Relaxed structures: HfSe3 on GeBi2Te4

In the stack, the two sheets are strained by up to about 3% to share a cell.

The stack (Bi22Ge11Hf18Se54Te44), relaxed in r2SCAN+rVV10:
149
Lattice="11.302 0 0 0.4132 15.9158 0 0 0 34.7791" pbc="T T F"
Te 7.282 1.445 7.014
Te 3.21 2.892 7.014
Te 10.441 4.339 7.014
Te 6.368 5.786 7.014
Te 2.297 7.234 7.013
Te 9.526 8.68 7.014
Te 5.453 10.127 7.014
Te 1.381 11.575 7.013
Te 8.61 13.021 7.014
Te 4.537 14.467 7.014
Te 0.466 15.914 7.014
Bi 4.831 0.967 8.743
Bi 0.758 2.414 8.743
Bi 7.986 3.862 8.745
Bi 3.916 5.307 8.746
Bi 11.145 6.753 8.744
Bi 7.071 8.2 8.745
Bi 3 9.645 8.744
Bi 10.23 11.092 8.743
Bi 6.158 12.539 8.743
Bi 2.086 13.987 8.742
Bi 9.315 15.436 8.743
Te 2.415 0.481 10.847
Te 9.644 1.928 10.845
Te 5.572 3.376 10.844
Te 1.502 4.822 10.843
Te 8.732 6.272 10.842
Te 4.659 7.719 10.842
Te 0.587 9.166 10.844
Te 7.817 10.612 10.844
Te 3.743 12.06 10.847
Te 10.973 13.505 10.847
Te 6.9 14.95 10.848
Ge 0.002 0.003 12.492
Ge 7.235 1.448 12.5
Ge 3.156 2.895 12.501
Ge 10.391 4.342 12.497
Ge 6.317 5.784 12.5
Ge 2.241 7.232 12.5
Ge 9.473 8.68 12.493
Ge 5.397 10.128 12.493
Ge 1.326 11.574 12.49
Ge 8.558 13.026 12.491
Ge 4.482 14.474 12.494
Te 4.809 0.97 14.161
Te 0.737 2.411 14.158
Te 7.969 3.861 14.155
Te 3.901 5.302 14.154
Te 11.133 6.746 14.151
Te 7.063 8.194 14.151
Te 2.988 9.643 14.153
Te 10.218 11.091 14.155
Te 6.141 12.54 14.156
Te 2.066 13.991 14.16
Te 9.293 15.439 14.159
Bi 7.804 10.612 16.248
Bi 2.403 0.484 16.276
Bi 9.63 1.928 16.271
Bi 5.56 3.373 16.276
Bi 1.488 4.817 16.27
Bi 8.724 6.267 16.268
Bi 4.65 7.711 16.25
Bi 0.572 9.163 16.252
Bi 3.732 12.063 16.251
Bi 10.956 13.509 16.254
Bi 6.88 14.956 16.263
Te 11.238 0.004 18.005
Te 7.172 1.446 18.011
Te 3.11 2.902 18.019
Te 10.346 4.339 18.013
Te 6.278 5.794 17.999
Te 2.206 7.236 17.988
Te 9.427 8.686 17.99
Te 5.35 10.127 17.977
Te 1.266 11.577 17.974
Te 8.493 13.026 17.986
Te 4.419 14.468 18.006
Se 1.272 2.137 21.6
Se 5.054 2.137 21.593
Se 8.824 2.144 21.609
Se 1.403 5.098 21.585
Se 5.157 5.08 21.631
Se 8.918 5.09 21.607
Se 5.182 7.437 21.58
Se 8.949 7.446 21.629
Se 1.547 10.394 21.619
Se 9.064 10.406 21.59
Se 5.336 12.734 21.581
Se 1.558 12.751 21.619
Se 1.695 15.696 21.625
Se 5.454 15.695 21.624
Se 9.211 15.703 21.581
Se 1.399 7.456 21.653
Se 5.303 10.378 21.681
Se 9.111 12.762 21.667
Hf 3.16 0.968 23.215
Hf 6.929 0.964 23.21
Hf 10.692 0.958 23.212
Hf 3.289 6.267 23.217
Hf 7.053 6.267 23.217
Hf 10.822 6.257 23.219
Hf 3.432 11.58 23.227
Hf 7.202 11.575 23.227
Hf 10.972 11.564 23.225
Se 3.222 3.615 24.218
Se 6.991 3.614 24.219
Se 10.759 3.611 24.218
Se 3.361 8.919 24.224
Se 7.129 8.918 24.223
Se 10.893 8.915 24.223
Se 3.503 14.227 24.22
Se 7.267 14.227 24.221
Se 11.035 14.224 24.222
Se 1.273 0.963 25.176
Se 5.042 0.963 25.175
Se 8.808 0.96 25.175
Se 1.407 6.262 25.18
Se 5.174 6.268 25.179
Se 8.941 6.265 25.179
Se 1.548 11.572 25.185
Se 5.315 11.577 25.186
Se 9.084 11.568 25.184
Hf 1.34 3.614 26.182
Hf 5.107 3.614 26.18
Hf 8.875 3.614 26.18
Hf 1.477 8.918 26.183
Hf 5.245 8.92 26.183
Hf 9.012 8.919 26.185
Hf 1.617 14.226 26.182
Hf 5.384 14.226 26.184
Hf 9.151 14.225 26.182
Se 3.214 2.436 27.784
Se 6.981 2.436 27.783
Se 10.747 2.436 27.784
Se 3.236 4.792 27.785
Se 7.002 4.792 27.784
Se 10.769 4.792 27.785
Se 3.351 7.741 27.785
Se 7.118 7.741 27.786
Se 10.886 7.741 27.786
Se 3.372 10.097 27.786
Se 7.139 10.097 27.787
Se 10.908 10.096 27.787
Se 3.489 13.048 27.787
Se 7.257 13.048 27.786
Se 11.024 13.048 27.784
Se 3.51 15.404 27.785
Se 7.279 15.404 27.785
Se 11.046 15.404 27.785
